Relaxed surfaces of C3Ti2Sc2Cu2 (P-3m1)

Miller indices refer to the conventional cell with roughly a = 3.2 Å, c = 13.1 Å. A slab's termination, or an adsorbate's site, needn't be the most stable one. Unless it was free, the lattice is the bulk crystal's, which may come from another functional.

A (0001) slab (3 C, 2 Cu, 2 Sc and 2 Ti atoms), relaxed in RPBE:
9
Lattice="3.1655 0 0 -1.5828 2.7414 0 0 0 27.01" pbc="T T F"
Cu 1.583 0.914 7.554
Sc 0 0 9.749
C 0 1.828 10.991
Ti 1.583 0.914 12.276
C 0 0 13.505
Ti 0 1.828 14.734
C 1.583 0.914 16.019
Sc 0 0 17.261
Cu 0 1.828 19.456

A (0001) slab with H added as an adsorbate (9 C, 6 Cu, 1 H, 6 Sc and 6 Ti atoms), relaxed in RPBE with the first 21 atoms held:
28
Lattice="0 5.4828 0 -4.7483 2.7414 0 0 0 27.01" pbc="T T F"
Cu -1.583 0.914 6.304
Cu -3.166 3.655 6.304
Cu 0 3.655 6.304
Sc 0 0 8.499
Sc -1.583 2.741 8.499
Sc -3.166 5.483 8.499
C -3.166 1.828 9.741
C 0 1.828 9.741
C -1.583 4.569 9.741
Ti -1.583 0.914 11.026
Ti -3.166 3.655 11.026
Ti 0 3.655 11.026
C 0 0 12.255
C -1.583 2.741 12.255
C -3.166 5.483 12.255
Ti -3.166 1.828 13.484
Ti 0 1.828 13.484
Ti -1.583 4.569 13.484
C -1.583 0.914 14.769
C -3.166 3.655 14.769
C 0 3.655 14.769
Sc -0.017 0.01 16.009
Sc -1.583 2.722 16.009
Sc -3.149 5.493 16.009
H -1.583 0.914 17.699
Cu -3.3 1.905 18.2
Cu -1.583 4.414 18.2
Cu -4.614 4.646 18.2

A (0001) slab with H added as an adsorbate (9 C, 6 Cu, 1 H, 6 Sc and 6 Ti atoms), relaxed in RPBE with the first 21 atoms held:
28
Lattice="0 5.4828 0 -4.7483 2.7414 0 0 0 27.01" pbc="T T F"
Cu -1.583 0.914 6.304
Cu -3.166 3.655 6.304
Cu 0 3.655 6.304
Sc 0 0 8.499
Sc -1.583 2.741 8.499
Sc -3.166 5.483 8.499
C -3.166 1.828 9.741
C 0 1.828 9.741
C -1.583 4.569 9.741
Ti -1.583 0.914 11.026
Ti -3.166 3.655 11.026
Ti 0 3.655 11.026
C 0 0 12.255
C -1.583 2.741 12.255
C -3.166 5.483 12.255
Ti -3.166 1.828 13.484
Ti 0 1.828 13.484
Ti -1.583 4.569 13.484
C -1.583 0.914 14.769
C -3.166 3.655 14.769
C 0 3.655 14.769
Sc -0.009 0.005 15.994
Sc -1.585 2.725 16.002
Sc -3.153 5.493 16.002
H -1.127 0.651 17.817
Cu -1.569 4.376 18.206
Cu -4.574 4.653 18.206
Cu -3.491 2.015 18.275

A (0001) slab with H added as an adsorbate (9 C, 6 Cu, 1 H, 6 Sc and 6 Ti atoms), relaxed in RPBE with the first 21 atoms held:
28
Lattice="0 5.4828 0 -4.7483 2.7414 0 0 0 27.01" pbc="T T F"
Cu -1.583 0.914 6.304
Cu -3.166 3.655 6.304
Cu 0 3.655 6.304
Sc 0 0 8.499
Sc -1.583 2.741 8.499
Sc -3.166 5.483 8.499
C -3.166 1.828 9.741
C 0 1.828 9.741
C -1.583 4.569 9.741
Ti -1.583 0.914 11.026
Ti -3.166 3.655 11.026
Ti 0 3.655 11.026
C 0 0 12.255
C -1.583 2.741 12.255
C -3.166 5.483 12.255
Ti -3.166 1.828 13.484
Ti 0 1.828 13.484
Ti -1.583 4.569 13.484
C -1.583 0.914 14.769
C -3.166 3.655 14.769
C 0 3.655 14.769
Sc 0 0 15.996
Sc -1.583 2.741 16.022
Sc -3.166 5.483 15.996
Cu -3.165 1.828 18.219
Cu 0 1.828 18.219
Cu -1.583 4.569 18.219
H -1.583 2.741 18.305

A (0001) slab (9 C, 6 Cu, 6 Sc and 6 Ti atoms), relaxed in RPBE with the first 21 atoms held:
27
Lattice="0 5.4828 0 -4.7483 2.7414 0 0 0 27.01" pbc="T T F"
Cu -1.583 0.914 6.304
Cu -3.166 3.655 6.304
Cu 0 3.655 6.304
Sc 0 0 8.499
Sc -1.583 2.741 8.499
Sc -3.166 5.483 8.499
C -3.166 1.828 9.741
C 0 1.828 9.741
C -1.583 4.569 9.741
Ti -1.583 0.914 11.026
Ti -3.166 3.655 11.026
Ti 0 3.655 11.026
C 0 0 12.255
C -1.583 2.741 12.255
C -3.166 5.483 12.255
Ti -3.166 1.828 13.484
Ti 0 1.828 13.484
Ti -1.583 4.569 13.484
C -1.583 0.914 14.769
C -3.166 3.655 14.769
C 0 3.655 14.769
Sc -0.007 0.004 15.993
Sc -1.582 2.735 16.001
Sc -3.159 5.486 16.001
Cu -3.533 2.04 18.266
Cu -1.516 4.202 18.259
Cu -4.397 4.694 18.259
